Relaxed crystal structures

InSe (I4/mmm), relaxed in r2SCANh:
{"group": "I4/mmm", "cell": {"a": 4.165, "c": 11.464}, "sites": [["In", "4e", 0, 0, 0.1226], ["Se", "4e", 0, 0, 0.3522]]}
